Relaxed structures: R-3m RbTbSe2(0001) on P63/mmc MoSe2(0001)

4 cells of RbTbSe2(0001) on 7 of MoSe2(0001), with [11-20] along [5-4-10]; the film is strained by +3.9% and +3.9% in the plane and −2.8% along its normal. The learned potential PET-MAD placed the film on the substrate, for up to three pairs of terminations. DFT then relaxed up to 6 Å on each side of the interface, with the rest of the substrate held and the rest of the film rigid, and the same atoms of each slab alone.

The interface (28 Mo, 12 Rb, 80 Se and 12 Tb atoms), relaxed in r2SCAN+rVV10:
132
Lattice="-1.655 8.5995 0 -6.6199 -5.733 0 0 0 64" pbc="T T F"
Se -6.615 -1.911 7.768
Se -3.305 -1.911 7.768
Se -4.96 0.955 7.768
Se -1.65 0.955 7.768
Se -6.615 3.822 7.768
Se -3.305 3.822 7.768
Se -1.65 6.688 7.768
Mo -6.617 -3.823 9.423
Mo -4.962 -0.956 9.423
Mo -1.652 -0.956 9.423
Mo -6.617 1.91 9.423
Mo -3.307 1.91 9.423
Mo -4.962 4.777 9.423
Mo -1.652 4.777 9.423
Se -6.617 -1.912 11.072
Se -3.307 -1.912 11.072
Se -4.962 0.954 11.072
Se -1.653 0.954 11.072
Se -6.617 3.821 11.072
Se -3.308 3.821 11.072
Se -1.653 6.687 11.072
Se -6.62 -3.822 14.357
Se -4.965 -0.955 14.357
Se -1.655 -0.956 14.357
Se -6.62 1.911 14.357
Se -3.31 1.911 14.357
Se -4.965 4.777 14.357
Se -1.655 4.777 14.357
Mo -6.62 -1.911 16.016
Mo -3.31 -1.911 16.016
Mo -4.965 0.956 16.016
Mo -1.655 0.955 16.016
Mo -6.62 3.822 16.016
Mo -3.31 3.822 16.016
Mo -1.655 6.689 16.016
Se -6.62 -3.822 17.675
Se -4.965 -0.955 17.675
Se -1.655 -0.956 17.675
Se -6.62 1.911 17.675
Se -3.31 1.911 17.675
Se -4.965 4.777 17.675
Se -1.655 4.777 17.675
Se -6.62 -1.911 20.919
Se -3.31 -1.911 20.919
Se -4.965 0.956 20.919
Se -1.655 0.955 20.919
Se -6.62 3.822 20.919
Se -3.31 3.822 20.919
Se -1.655 6.689 20.919
Mo -6.62 -3.822 22.579
Mo -4.965 -0.955 22.579
Mo -1.655 -0.956 22.579
Mo -6.62 1.911 22.579
Mo -3.31 1.911 22.579
Mo -4.965 4.777 22.579
Mo -1.655 4.777 22.579
Se -6.62 -1.911 24.238
Se -3.31 -1.911 24.238
Se -4.965 0.956 24.238
Se -1.655 0.955 24.238
Se -6.62 3.822 24.238
Se -3.31 3.822 24.238
Se -1.655 6.689 24.238
Se -4.947 -0.967 27.45
Se -6.603 -3.839 27.457
Se -1.639 -0.965 27.458
Se -6.603 1.901 27.453
Se -3.295 1.899 27.457
Se -4.954 4.768 27.454
Se -1.633 4.767 27.452
Mo -6.593 -1.929 29.11
Mo -3.299 -1.923 29.113
Mo -4.956 0.94 29.113
Mo -1.637 0.946 29.117
Mo -6.605 3.804 29.117
Mo -3.296 3.816 29.105
Mo -1.632 6.679 29.111
Se -1.625 4.76 30.747
Se -6.599 -3.833 30.773
Se -4.948 -0.967 30.774
Se -1.638 -0.973 30.765
Se -6.603 1.896 30.776
Se -3.305 1.91 30.755
Se -4.951 4.767 30.766
Rb -2.052 0.951 33.866
Rb -2.988 5.272 33.885
Se -4.572 0.483 35.964
Se -1.286 3.348 35.953
Se -5.421 4.781 35.978
Se -2.107 7.641 35.964
Tb -6.22 -4.294 37.412
Tb -2.962 -1.436 37.449
Tb -7.037 0.005 37.401
Tb -3.788 2.861 37.444
Se -5.433 -1.915 38.939
Se -2.1 0.956 38.936
Se -6.259 2.383 38.937
Se -2.923 5.255 38.931
Rb -4.592 0.475 41.261
Rb -1.282 3.342 41.261
Rb -5.42 4.775 41.261
Rb -2.11 7.641 41.261
Se -6.248 -4.303 43.602
Se -2.938 -1.437 43.602
Se -7.076 -0.003 43.602
Se -3.766 2.863 43.602
Tb -5.418 -1.913 45.102
Tb -2.109 0.953 45.102
Tb -6.246 2.387 45.102
Tb -2.936 5.253 45.102
Se -4.591 0.473 46.601
Se -1.281 3.34 46.601
Se -5.418 4.773 46.601
Se -2.108 7.64 46.601
Rb -6.247 -4.302 48.942
Rb -2.937 -1.436 48.942
Rb -7.075 -0.003 48.942
Rb -3.765 2.864 48.942
Se -5.421 -1.914 51.282
Se -2.111 0.952 51.282
Se -6.248 2.385 51.282
Se -2.938 5.252 51.282
Tb -4.623 0.466 52.8
Tb -1.253 3.345 52.76
Tb -5.451 4.766 52.8
Tb -2.08 7.645 52.76
Se -6.246 -4.306 54.253
Se -2.932 -1.438 54.27
Se -7.073 -0.006 54.253
Se -3.76 2.862 54.27
Rb -2.092 0.952 56.314
Rb -2.919 5.252 56.314

The strained slab of R-3m RbTbSe2(0001) alone (12 Rb, 24 Se and 12 Tb atoms), relaxed in r2SCAN+rVV10:
48
Lattice="-1.655 8.5995 0 -6.6199 -5.733 0 0 0 35.84" pbc="T T F"
Rb -2.125 0.944 6.751
Rb -2.952 5.243 6.751
Se -1.276 3.338 8.733
Se -2.104 7.638 8.732
Se -4.581 0.474 8.762
Se -5.408 4.773 8.762
Tb -6.205 -4.3 10.22
Tb -7.033 -0.001 10.22
Tb -2.958 -1.445 10.265
Tb -3.786 2.855 10.266
Se -5.429 -1.922 11.737
Se -2.083 0.952 11.736
Se -6.257 2.377 11.737
Se -2.91 5.252 11.736
Rb -4.58 0.472 14.079
Rb -1.27 3.338 14.079
Rb -5.408 4.772 14.079
Rb -2.098 7.638 14.079
Se -6.236 -4.306 16.42
Se -2.926 -1.44 16.42
Se -7.063 -0.006 16.42
Se -3.753 2.86 16.42
Tb -5.406 -1.916 17.92
Tb -2.096 0.95 17.92
Tb -6.234 2.384 17.92
Tb -2.924 5.25 17.92
Se -4.579 0.47 19.419
Se -1.269 3.337 19.419
Se -5.406 4.77 19.419
Se -2.096 7.636 19.419
Rb -6.235 -4.305 21.76
Rb -2.925 -1.439 21.76
Rb -7.063 -0.006 21.76
Rb -3.753 2.861 21.76
Se -5.408 -1.917 24.101
Se -2.099 0.949 24.101
Se -6.236 2.382 24.101
Se -2.926 5.249 24.101
Tb -4.611 0.463 25.619
Tb -1.24 3.342 25.578
Tb -5.438 4.763 25.619
Tb -2.068 7.641 25.578
Se -6.233 -4.309 27.071
Se -2.92 -1.441 27.088
Se -7.061 -0.009 27.071
Se -3.747 2.859 27.088
Rb -2.08 0.949 29.132
Rb -2.907 5.249 29.132
